Relaxed structures from a DFT study of atomic O adsorbed on bare RuAl(110)

They can include metastable forms and reference structures, such as a clean host or a free molecule. Learned potentials proposed many of the starting structures, and made any amorphous part.

A slab (Al32ORu32), relaxed in r2SCAN+rVV10 with the first 32 atoms held:
65
Lattice="11.9071 0 0 -5.9535 8.4196 0 0 0 23" pbc="T T F"
Al 1.488 0 5
Al 4.465 0 5
Al 7.442 0 5
Al 10.419 0 5
Ru 0 2.105 5
Ru 2.977 2.105 5
Ru 5.954 2.105 5
Ru 8.93 2.105 5
Al -1.488 4.21 5
Al 1.488 4.21 5
Al 4.465 4.21 5
Al 7.442 4.21 5
Ru -2.977 6.315 5
Ru 0 6.315 5
Ru 2.977 6.315 5
Ru 5.954 6.315 5
Ru 0 0 7.105
Ru 2.977 0 7.105
Ru 5.954 0 7.105
Ru 8.93 0 7.105
Al -1.488 2.105 7.105
Al 1.488 2.105 7.105
Al 4.465 2.105 7.105
Al 7.442 2.105 7.105
Ru -2.977 4.21 7.105
Ru 0 4.21 7.105
Ru 2.977 4.21 7.105
Ru 5.954 4.21 7.105
Al -4.465 6.315 7.105
Al -1.488 6.315 7.105
Al 1.488 6.315 7.105
Al 4.465 6.315 7.105
Al 4.465 0.002 9.215
Al 10.418 0.001 9.184
Ru -0.007 2.099 9.195
Ru 2.975 2.104 9.188
Ru 5.954 2.105 9.186
Ru 8.938 2.102 9.193
Al -1.485 4.221 9.181
Al 1.486 4.21 9.182
Al 4.464 4.197 9.189
Al 7.442 4.209 9.179
Ru -2.976 6.312 9.186
Ru 0 6.316 9.186
Ru 2.987 6.318 9.218
Ru 5.942 6.318 9.218
Al -4.464 8.414 9.184
Al 1.489 8.418 9.184
Al -1.491 2.2 11.25
Ru 2.915 0.007 11.289
Ru 6.017 0.006 11.289
Ru 8.957 0.032 11.337
Ru 11.882 0.033 11.338
Al 4.467 2.042 11.304
Al 1.442 2.106 11.292
Al 7.487 2.103 11.288
Ru 2.951 4.127 11.285
Ru 5.984 4.129 11.283
Ru -2.978 4.241 11.274
Ru -0.004 4.239 11.281
Al 4.467 6.107 11.325
Al 1.492 6.287 11.265
Al 7.438 6.294 11.26
Al -1.488 6.372 11.305
O 4.465 7.551 12.383

A slab (Al32ORu32), relaxed in rev-vdW-DF2 with the first 32 atoms held:
65
Lattice="11.9714 0 0 -5.9857 8.465 0 0 0 23.1242" pbc="T T F"
Al 1.496 0 5.027
Al 4.489 0 5.027
Al 7.482 0 5.027
Al 10.475 0 5.027
Ru 0 2.116 5.027
Ru 2.993 2.116 5.027
Ru 5.986 2.116 5.027
Ru 8.978 2.116 5.027
Al -1.496 4.233 5.027
Al 1.496 4.233 5.027
Al 4.489 4.233 5.027
Al 7.482 4.233 5.027
Ru -2.993 6.349 5.027
Ru 0 6.349 5.027
Ru 2.993 6.349 5.027
Ru 5.986 6.349 5.027
Ru 0 0 7.143
Ru 2.993 0 7.143
Ru 5.986 0 7.143
Ru 8.978 0 7.143
Al -1.496 2.116 7.143
Al 1.496 2.116 7.143
Al 4.489 2.116 7.143
Al 7.482 2.116 7.143
Ru -2.993 4.233 7.143
Ru 0 4.233 7.143
Ru 2.993 4.233 7.143
Ru 5.986 4.233 7.143
Al -4.489 6.349 7.143
Al -1.496 6.349 7.143
Al 1.496 6.349 7.143
Al 4.489 6.349 7.143
Ru -0.007 2.108 9.244
Ru 2.993 2.111 9.236
Ru 5.985 2.112 9.235
Ru 8.986 2.11 9.242
Al -1.493 4.241 9.224
Al 1.494 4.23 9.223
Al 4.488 4.216 9.233
Al 7.484 4.229 9.22
Ru -2.992 6.346 9.236
Ru 0.001 6.349 9.237
Al -4.492 8.458 9.228
Al 1.5 8.461 9.227
Al 4.488 8.464 9.23
Ru 3.004 6.35 9.27
Ru 5.974 6.35 9.269
Al -1.496 8.464 9.255
Ru 2.933 0.006 11.328
Ru 6.047 0.002 11.328
Al -1.5 2.213 11.332
Ru 2.961 4.144 11.326
Ru 6.023 4.146 11.323
Ru -2.996 4.264 11.316
Ru -0.001 4.262 11.321
Al 7.473 6.328 11.349
Ru -0.025 0.037 11.38
Ru 9.005 0.034 11.38
Al 1.447 2.113 11.376
Al 4.493 2.056 11.391
Al 7.531 2.108 11.375
Al 4.491 6.12 11.41
Al 1.506 6.32 11.353
Al -1.497 6.401 11.395
O 4.488 7.598 12.443

A slab (Al32ORu32), relaxed in vdW-DF2 with the first 32 atoms held:
65
Lattice="12.2309 0 0 -6.1155 8.6486 0 0 0 23.6256" pbc="T T F"
Al 1.528 0 5.136
Al 4.586 0 5.136
Al 7.644 0 5.136
Al 10.702 0 5.136
Ru 0 2.162 5.136
Ru 3.058 2.162 5.136
Ru 6.116 2.162 5.136
Ru 9.173 2.162 5.136
Al -1.529 4.324 5.136
Al 1.529 4.324 5.136
Al 4.586 4.324 5.136
Al 7.644 4.324 5.136
Ru -3.058 6.487 5.136
Ru 0 6.487 5.136
Ru 3.058 6.487 5.136
Ru 6.116 6.487 5.136
Ru 0 0 7.298
Ru 3.058 0 7.298
Ru 6.116 0 7.298
Ru 9.173 0 7.298
Al -1.528 2.162 7.298
Al 1.529 2.162 7.298
Al 4.586 2.162 7.298
Al 7.644 2.162 7.298
Ru -3.058 4.324 7.298
Ru 0 4.324 7.298
Ru 3.058 4.324 7.298
Ru 6.116 4.324 7.298
Al -4.586 6.487 7.298
Al -1.528 6.487 7.298
Al 1.529 6.487 7.298
Al 4.586 6.487 7.298
Al 10.701 -0.001 9.425
Ru -0.008 2.155 9.439
Ru 3.058 2.154 9.429
Ru 6.114 2.155 9.427
Ru 9.182 2.158 9.437
Al -1.525 4.337 9.422
Al 1.526 4.323 9.42
Al 4.585 4.305 9.432
Al 7.646 4.322 9.417
Ru -3.057 6.486 9.43
Ru 0 6.49 9.431
Al -4.594 8.642 9.428
Al 1.538 8.645 9.428
Ru 3.072 6.488 9.476
Ru 6.101 6.488 9.475
Al -1.529 8.647 9.455
Ru 2.994 0.007 11.573
Ru 6.181 0.004 11.575
Ru -0.018 0.055 11.629
Ru 9.194 0.053 11.629
Al 4.589 2.094 11.637
Al 1.472 2.162 11.618
Al 7.7 2.157 11.615
Al -1.532 2.271 11.568
Ru 3.018 4.218 11.573
Ru 6.161 4.22 11.572
Ru -3.057 4.363 11.564
Ru -0.005 4.361 11.57
Al 1.538 6.452 11.589
Al 7.635 6.46 11.584
Al -1.53 6.55 11.639
Al 4.588 6.2 11.675
O 4.587 7.698 12.665

A slab (Al32ORu32), relaxed in RPBE with the first 32 atoms held:
65
Lattice="12.0857 0 0 -6.0428 8.5458 0 0 0 23.345" pbc="T T F"
Al 1.51 0 5.075
Al 4.532 0 5.075
Al 7.554 0 5.075
Al 10.575 0 5.075
Ru 0 2.137 5.075
Ru 3.022 2.137 5.075
Ru 6.043 2.137 5.075
Ru 9.064 2.137 5.075
Al -1.51 4.273 5.075
Al 1.51 4.273 5.075
Al 4.532 4.273 5.075
Al 7.554 4.273 5.075
Ru -3.022 6.41 5.075
Ru 0 6.41 5.075
Ru 3.022 6.41 5.075
Ru 6.043 6.41 5.075
Ru 0 0 7.212
Ru 3.022 0 7.212
Ru 6.043 0 7.212
Ru 9.064 0 7.212
Al -1.51 2.137 7.212
Al 1.51 2.137 7.212
Al 4.532 2.137 7.212
Al 7.554 2.137 7.212
Ru -3.022 4.273 7.212
Ru 0 4.273 7.212
Ru 3.022 4.273 7.212
Ru 6.043 4.273 7.212
Al -4.532 6.41 7.212
Al -1.51 6.41 7.212
Al 1.51 6.41 7.212
Al 4.532 6.41 7.212
Al 10.574 0.002 9.324
Ru -0.006 2.131 9.325
Ru 3.02 2.134 9.319
Ru 6.043 2.135 9.317
Ru 9.072 2.134 9.323
Al -1.507 4.284 9.318
Al 1.508 4.273 9.319
Al 4.531 4.258 9.326
Al 7.554 4.272 9.315
Ru -3.021 6.408 9.317
Ru 0.001 6.412 9.318
Al -4.535 8.542 9.323
Al 1.515 8.545 9.323
Al 4.532 0.001 9.35
Ru 3.033 6.413 9.351
Ru 6.031 6.412 9.351
Ru 2.962 0.008 11.446
Ru 6.104 0.004 11.446
Al -1.514 2.234 11.414
Ru 2.993 4.19 11.442
Ru 6.077 4.191 11.44
Ru -3.024 4.306 11.432
Ru -0.001 4.304 11.438
Al 1.517 6.384 11.435
Al 7.547 6.392 11.431
Ru 9.095 0.034 11.502
Ru 12.056 0.036 11.502
Al 1.463 2.134 11.458
Al 4.535 2.077 11.471
Al 7.6 2.131 11.455
Al 4.534 6.197 11.492
Al -1.511 6.465 11.475
O 4.531 7.66 12.574
